Relaxed structures from a DFT study of the aqueous equilibrium [MoO4]²⁻ + C6H5NO2 ⇌ [MoO3(C6H4NO2)(OH)]²⁻; ligand, in any protonation state: picolinate

They can include metastable forms and fragments. Learned potentials proposed many of the starting structures.

A dissolved species (6 C, 5 H, 1 Mo, 1 N and 6 O atoms, charge -2, singlet), relaxed in B3LYP-D4 in a continuum of water:
19
pbc="F F F"
Mo -0.856 -0.018 -2.349
N 0.249 -0.274 -0.218
C 1.098 -1.262 0.081
C 1.753 -1.329 1.312
C 1.512 -0.33 2.256
C 0.625 0.701 1.937
C 0.011 0.692 0.684
C -0.968 1.768 0.26
O -1.475 1.629 -0.903
O -1.229 2.702 1.041
H 1.257 -2.02 -0.689
H 2.439 -2.152 1.518
H 2.009 -0.351 3.229
H 0.405 1.502 2.642
O 0.539 1.029 -2.624
O -1.995 0.527 -3.567
O -0.292 -1.595 -2.85
O -2.313 -0.921 -1.171
H -2.771 -0.299 -0.589

A dissolved species (6 C, 5 H, 1 Mo, 1 N and 6 O atoms, charge -2, singlet), relaxed in B3LYP-D4 in a continuum of water:
19
pbc="F F F"
Mo -0.328 2.463 -0.372
N 0.31 0.208 0.069
C 1.582 -0.203 0.126
C 1.921 -1.52 0.442
C 0.899 -2.432 0.704
C -0.427 -1.997 0.642
C -0.682 -0.664 0.32
C -2.093 -0.113 0.227
O -2.185 1.117 -0.086
O -3.057 -0.871 0.45
H 2.347 0.546 -0.087
H 2.971 -1.815 0.478
H 1.129 -3.47 0.954
H -1.258 -2.673 0.838
O -1.313 3.799 -0.932
O -0.441 2.544 1.387
O 1.342 2.904 -0.649
O -0.53 1.537 -2.228
H -0.188 0.635 -2.285

A dissolved species (6 C, 5 H, 1 Mo, 1 N and 6 O atoms, charge -2, singlet), relaxed in B3LYP-D4 in a continuum of water:
19
pbc="F F F"
Mo -1.537 1.947 -0.32
N 0.168 0.023 -0.164
C 1.204 0.096 -1.014
C 2.239 -0.836 -1.039
C 2.209 -1.886 -0.119
C 1.145 -1.957 0.778
C 0.129 -0.993 0.718
C -1.056 -1.145 1.667
O -0.798 -1.085 2.898
O -2.176 -1.382 1.148
H 1.2 0.948 -1.696
H 3.05 -0.73 -1.761
H 3.003 -2.636 -0.098
H 1.084 -2.756 1.518
O -2.38 0.754 -1.285
O -1.485 1.754 1.415
O -2.812 3.416 -0.338
O -0.16 2.701 -1.091
H -3.029 3.768 -1.217

A dissolved species with 12 outer waters (6 C, 29 H, 1 Mo, 1 N and 18 O atoms, charge -2, singlet), relaxed in B3LYP-D4 in a continuum of water:
55
pbc="F F F"
Mo -0.404 0.057 -1.438
N 0.444 -1.061 0.481
C 1.292 -2.092 0.445
C 1.694 -2.755 1.607
C 1.194 -2.323 2.836
C 0.318 -1.235 2.866
C -0.028 -0.628 1.661
C -0.954 0.561 1.589
O -1.175 1.026 0.425
O -1.447 1.024 2.638
H 1.65 -2.4 -0.538
H 2.385 -3.596 1.538
H 1.483 -2.825 3.762
H -0.093 -0.857 3.801
O 1.038 1.073 -1.135
O -1.393 1.08 -2.446
O 0.222 -1.23 -2.444
O -1.971 -1.145 -0.876
H -2.682 -0.673 -0.407
O -3.447 -2.05 2.242
H -2.919 -2.615 1.629
H -2.781 -1.564 2.754
O 1.956 4.788 0.094
H 1.942 3.919 0.571
H 2.83 5.162 0.281
O -1.91 -3.432 0.358
H -1.855 -2.534 -0.108
H -1.086 -3.526 0.857
O 3.636 0.22 -1.074
H 4.052 0.98 -1.539
H 2.684 0.479 -1.027
O 2.92 -1.764 -2.912
H 3.297 -1.095 -2.296
H 1.953 -1.64 -2.799
O -3.803 2.251 2.012
H -2.924 1.9 2.304
H -4.332 2.314 2.821
O 4.493 2.499 -2.478
H 3.577 2.881 -2.453
H 5.031 3.107 -1.95
O -4.186 1.073 -2.091
H -4.279 0.628 -1.225
H -3.217 1.089 -2.246
O 1.897 3.365 -2.328
H 1.52 2.529 -1.958
H 1.914 3.971 -1.553
O -4.4 -0.042 0.532
H -4.13 -0.773 1.134
H -4.236 0.779 1.052
O 1.774 2.278 1.181
H 2.64 1.897 1.393
H 1.486 1.799 0.361
O -0.467 -3.937 -2.208
H -0.216 -2.993 -2.313
H -0.986 -3.945 -1.383

A dissolved species with 12 outer waters (6 C, 29 H, 1 Mo, 1 N and 18 O atoms, charge -2, singlet), relaxed in B3LYP-D4 in a continuum of water:
55
pbc="F F F"
Mo 0.166 -0.719 -1.012
N 1.523 -0.827 0.945
C 2.246 -1.886 1.317
C 3.04 -1.87 2.467
C 3.071 -0.715 3.248
C 2.305 0.387 2.858
C 1.544 0.288 1.695
C 0.678 1.414 1.191
O 0.05 1.194 0.114
O 0.609 2.492 1.829
H 2.193 -2.767 0.676
H 3.618 -2.754 2.737
H 3.681 -0.67 4.153
H 2.292 1.309 3.439
O 1.661 -0.018 -1.66
O -1.058 -0.131 -2.133
O 0.378 -2.43 -1.317
O -1.175 -1.146 0.473
H -1.648 -0.406 0.902
O -2.593 2.105 -1.552
H -2.292 2.51 -0.71
H -1.971 1.361 -1.734
O 2.871 -3.509 -1.929
H 1.962 -3.2 -1.719
H 3.422 -2.72 -1.737
O -2.447 3.927 -3.609
H -2.513 3.271 -2.873
H -3.324 3.922 -4.02
O -1.926 -4.018 -1.337
H -1.073 -3.534 -1.424
H -2.099 -3.962 -0.369
O -4.5 0.253 -0.626
H -4.171 -0.548 -1.094
H -3.954 0.975 -1.012
O -1.939 3.244 0.966
H -1.007 3.152 1.273
H -2.257 4.092 1.311
O -3.318 -1.728 -2.236
H -2.527 -1.142 -2.277
H -2.947 -2.58 -1.911
O 4.147 -1.038 -1.381
H 3.251 -0.616 -1.439
H 4.384 -0.984 -0.443
O 2.94 2.432 -1.353
H 3.007 2.696 -0.413
H 2.456 1.575 -1.369
O -2.978 0.714 1.701
H -3.584 0.502 0.956
H -2.67 1.625 1.507
O -2.108 -3.421 1.378
H -1.752 -2.529 1.073
H -3.007 -3.24 1.69
O 3.203 3.48 1.307
H 3.822 2.953 1.835
H 2.319 3.233 1.649
